Relaxed structures from a DFT study of an interstitial N2 molecule in amorphous InGaZnO4 of low density (5.53 g/cm³)

They can include metastable forms and reference structures, such as a clean host or a free molecule. Learned potentials proposed many of the starting structures, and made any amorphous part.

A periodic cell (Ga24In24N2O96Zn24), relaxed in r2SCAN:
170
Lattice="13.2654 0 0 0 13.2654 0 0 0 13.2654" pbc="T T T"
In 7.652 1.766 0.081
O 2.986 5.643 0.066
O 11.402 3.031 0.215
Ga 2.841 1.709 0.286
Zn 13.159 2.232 0.736
Zn 10.423 9.511 0.67
O 6.74 8.678 0.827
O 5.569 4.179 0.879
O 8.746 10.734 1.027
O 6.318 0.441 1.086
O 3.662 8.64 1.053
O 1.953 0.402 1.315
O 8.014 5.72 1.267
Zn 10.007 5.955 1.26
O 4.194 11.967 1.253
In 10.063 12.409 1.298
In 5.139 10.016 1.403
Ga 2.339 11.83 1.377
Zn 3.77 4.664 1.577
O 3.208 2.835 1.678
N 0.197 6.738 1.779
Ga 7.59 7.42 1.818
O 9.442 7.821 1.77
O 12.159 12.523 1.752
O 8.189 2.767 1.861
Zn 10.249 3.043 1.865
Ga 7.114 4.262 1.855
N 0.487 5.707 2.001
O 11.238 9.825 2.384
Ga 5.426 13.017 2.531
O 10.251 1.247 2.576
O 10.724 4.756 2.602
O 0.178 2.154 2.669
Zn 3.415 7.806 2.728
O 1.445 11.024 2.747
Zn 8.073 10.716 2.865
O 4.026 5.972 2.955
Zn 12.719 10.901 2.988
O 6.159 11.192 2.993
In 2.319 1.61 3.087
Ga 10.199 8.618 3.265
O 9.193 12.249 3.326
In 12.102 0.699 3.357
O 6.626 7.349 3.402
O 3.912 9.845 3.534
O 3.939 0.336 3.593
O 6.682 4.5 3.68
In 8.482 0.965 3.78
O 6.468 0.53 4.016
Ga 5.526 5.97 3.98
O 11.25 7.377 4.129
O 2.135 7.994 4.132
O 8.736 9.356 4.083
Ga 11.002 5.536 4.204
Ga 2.001 9.895 4.156
Zn 0.029 3.204 4.489
O 12.21 12.29 4.537
O 0.055 9.751 4.594
Ga 5.234 10.588 4.556
O 1.915 2.814 4.667
O 8.999 2.706 4.922
Zn 7.394 8.285 4.927
Zn 10.248 11.822 4.936
Ga 8.018 4.261 4.952
O 9.314 5.621 5.013
O 11.948 1.922 5.13
O 12.464 4.854 5.139
Ga 4.97 0.44 5.157
O 4.844 6.206 5.662
In 2.892 6.964 5.716
In 12.104 8.473 5.692
O 5.923 9.351 5.694
O 2.082 10.927 5.748
O 9.437 0.189 5.85
O 4.901 11.952 5.797
Ga 10.367 1.852 5.969
O 10.897 10.354 5.963
In 13.229 11.316 6.08
O 4.544 1.862 6.205
In 2.974 3.318 6.353
O 2.02 5.187 6.409
O 7.174 4.424 6.545
O 0.302 7.269 6.542
Ga 0.19 5.463 6.588
O 7.616 7.322 6.637
Ga 9.239 6.486 6.697
O 10.578 7.709 7.073
In 3.602 10.783 7.135
O 2.97 8.444 7.213
Zn 5.88 5.667 7.283
O 1.478 2.381 7.478
Zn 8.562 0.387 7.606
O 7.173 1.787 7.643
O 12.919 9.818 7.627
O 9.804 5.081 7.724
In 6.402 8.787 7.664
In 10.063 9.624 7.69
O 10.017 2.088 7.777
Ga 5.474 2.434 7.75
O 4.513 4.076 7.791
Zn 1.06 8.558 7.772
O 13.004 12.443 7.906
In 8.405 3.5 8
O 8.08 9.971 7.976
O 12.972 4.821 8.268
O 2.774 12.311 8.267
In 1.218 0.527 8.37
O 4.819 9.883 8.624
O 5.511 7.084 8.668
Ga 0.704 3.387 8.868
Ga 12.635 10.989 9.061
O 4.833 1.528 9.195
In 3.515 7.894 9.217
O 7.977 12.837 9.243
In 11.066 5.465 9.29
O 10.831 10.621 9.341
O 13.047 1.893 9.516
Zn 11.075 2.106 9.461
O 7.231 4.217 9.455
Zn 3.788 4.658 9.489
O 1.487 8.602 9.629
Zn 7.952 10.864 9.612
Zn 6.308 0.472 9.723
O 2.182 3.429 9.958
Ga 3.228 12.39 10.05
O 2.707 6.158 10.191
O 2.119 0.562 10.338
O 11.746 7.219 10.264
O 10.97 3.784 10.476
O 9.252 6.16 10.522
O 5.033 12.345 10.512
O 10.242 0.849 10.643
Zn 3.683 2.057 10.612
Zn 6.222 7.394 10.576
O 6.994 9.24 10.633
In 0.552 7.06 10.714
In 5.078 10.21 10.8
O 3.004 10.74 10.841
O 0.006 11.021 10.783
Ga 7.982 4.903 10.941
O 4.431 8.217 11.139
Ga 8.755 13.191 11.134
Zn 0.664 1.505 11.245
Zn 10.53 10.52 11.216
O 4.315 3.904 11.318
O 8.694 11.341 11.337
O 0.231 5.191 11.525
Ga 1.439 10.056 11.487
O 7.061 0.633 11.617
Ga 10.366 7.183 11.587
O 6.56 5.931 11.679
In 2.158 4.495 11.831
O 7.502 3.564 12.24
Zn 11.772 4.483 12.173
O 1.309 8.361 12.237
O 9.786 8.833 12.158
O 4.021 1.13 12.335
Zn 10.874 1.54 12.325
Ga 5.765 4.381 12.333
O 12.721 0.812 12.562
In 7.777 9.832 12.614
O 1.443 2.649 12.712
In 3.199 7.551 12.672
O 5.838 10.806 12.734
In 5.389 12.861 12.651
O 10.954 6.092 12.911
O 11.124 11.148 12.913
In 12.914 12.095 13.016
O 9.335 0.494 13.104
O 1.467 11.182 13.115

A periodic cell (Ga24In24N2O96Zn24), relaxed in HSE06:
170
Lattice="13.2654 0 0 0 13.2654 0 0 0 13.2654" pbc="T T T"
O 2.994 5.651 0.041
In 7.647 1.762 0.083
O 11.411 3.028 0.227
Ga 2.836 1.709 0.286
Zn 13.164 2.235 0.739
Zn 10.424 9.516 0.664
O 6.754 8.716 0.843
O 5.569 4.192 0.873
O 3.687 8.625 1.044
O 8.753 10.748 1.02
O 6.297 0.453 1.077
O 8.001 5.748 1.246
O 1.965 0.406 1.33
Zn 9.997 5.965 1.263
O 4.188 11.958 1.259
In 10.053 12.412 1.306
In 5.133 10.022 1.396
Ga 2.336 11.836 1.39
Zn 3.769 4.674 1.562
O 3.197 2.841 1.671
O 8.196 2.8 1.813
Ga 7.12 4.281 1.832
N 0.185 6.869 1.756
Ga 7.592 7.439 1.817
O 9.442 7.828 1.775
O 12.131 12.529 1.762
Zn 10.242 3.043 1.872
N 0.472 5.843 1.985
O 11.253 9.811 2.377
Ga 5.433 13.02 2.528
O 10.235 1.254 2.619
O 10.709 4.768 2.609
O 0.175 2.124 2.677
Zn 3.423 7.8 2.725
O 1.449 11.013 2.75
O 4.04 5.97 2.949
Zn 8.075 10.719 2.861
Zn 12.723 10.89 3.001
O 6.156 11.199 2.986
In 2.329 1.622 3.082
Ga 10.207 8.62 3.262
O 9.205 12.242 3.334
In 12.088 0.694 3.37
O 6.635 7.347 3.399
O 3.917 9.847 3.526
O 3.956 0.359 3.582
O 6.708 4.512 3.665
In 8.497 0.932 3.838
O 6.481 0.528 4.016
Ga 5.539 5.967 3.968
O 11.247 7.387 4.145
O 2.161 7.994 4.144
O 8.742 9.356 4.069
Ga 11.016 5.545 4.203
Ga 2.011 9.887 4.16
Zn 0.028 3.185 4.489
Ga 5.231 10.595 4.545
O 12.23 12.287 4.547
O 0.063 9.746 4.611
O 1.917 2.788 4.673
O 8.992 2.699 4.937
Ga 8.034 4.268 4.942
Zn 7.397 8.296 4.92
Zn 10.268 11.82 4.949
O 9.341 5.609 5.032
Ga 4.975 0.447 5.147
O 11.945 1.908 5.141
O 12.472 4.844 5.127
O 4.848 6.205 5.644
In 2.904 6.949 5.715
In 12.1 8.48 5.706
O 5.936 9.375 5.687
O 2.1 10.907 5.756
O 4.893 11.959 5.78
O 9.441 0.192 5.856
Ga 10.367 1.858 5.978
O 10.893 10.346 5.979
In 13.255 11.309 6.079
O 4.536 1.855 6.204
In 2.965 3.304 6.352
O 2.021 5.176 6.381
O 7.199 4.461 6.533
O 0.276 7.253 6.538
Ga 0.193 5.453 6.577
O 7.628 7.345 6.633
Ga 9.239 6.491 6.702
O 10.565 7.726 7.073
In 3.615 10.807 7.138
O 2.982 8.4 7.219
Zn 5.87 5.672 7.266
O 1.493 2.36 7.485
Zn 8.544 0.413 7.613
O 7.169 1.813 7.596
In 6.39 8.794 7.647
O 12.952 9.818 7.61
Ga 5.466 2.423 7.747
In 10.041 9.623 7.687
O 10.008 2.104 7.777
O 4.508 4.062 7.781
O 9.795 5.101 7.751
Zn 1.067 8.529 7.758
O 13.03 12.425 7.9
In 8.4 3.515 7.978
O 8.07 9.956 7.996
O 12.972 4.796 8.248
O 2.783 12.318 8.267
In 1.219 0.517 8.371
O 4.819 9.899 8.609
O 5.516 7.102 8.656
Ga 0.698 3.368 8.857
Ga 12.642 10.968 9.047
O 4.845 1.53 9.201
In 3.504 7.863 9.215
O 7.965 12.846 9.247
In 11.069 5.45 9.3
O 10.844 10.592 9.327
O 13.049 1.873 9.501
Zn 11.074 2.101 9.467
O 7.246 4.175 9.456
Zn 3.783 4.629 9.489
O 1.483 8.544 9.613
Zn 7.93 10.872 9.615
Zn 6.296 0.462 9.751
O 2.161 3.421 9.963
Ga 3.221 12.382 10.05
O 2.728 6.136 10.187
O 2.113 0.549 10.329
O 11.74 7.191 10.275
O 11.033 3.782 10.479
O 9.254 6.123 10.548
O 5.019 12.333 10.522
Zn 3.675 2.041 10.616
Zn 6.209 7.404 10.573
O 10.22 0.869 10.659
In 0.54 7.071 10.732
O 6.973 9.257 10.657
In 5.058 10.205 10.8
O 2.99 10.739 10.845
O 0.004 10.997 10.769
Ga 7.962 4.887 10.937
O 4.41 8.22 11.128
Ga 8.752 13.189 11.139
Zn 0.664 1.501 11.24
Zn 10.534 10.506 11.209
O 4.3 3.877 11.325
O 8.703 11.342 11.33
Ga 1.43 10.08 11.517
O 7.062 0.614 11.636
O 0.252 5.225 11.565
O 6.533 5.913 11.647
Ga 10.354 7.173 11.591
In 2.159 4.498 11.822
O 7.476 3.549 12.232
Zn 11.783 4.497 12.192
O 1.32 8.375 12.231
O 9.778 8.827 12.152
O 4.001 1.101 12.339
Zn 10.876 1.533 12.343
Ga 5.75 4.372 12.327
O 12.726 0.803 12.562
In 7.773 9.856 12.614
O 1.447 2.648 12.707
In 3.196 7.556 12.668
O 5.825 10.812 12.731
In 5.38 12.857 12.657
O 10.954 6.102 12.92
O 11.129 11.148 12.907
In 12.896 12.103 13.046
O 9.332 0.497 13.124
O 1.444 11.201 13.129
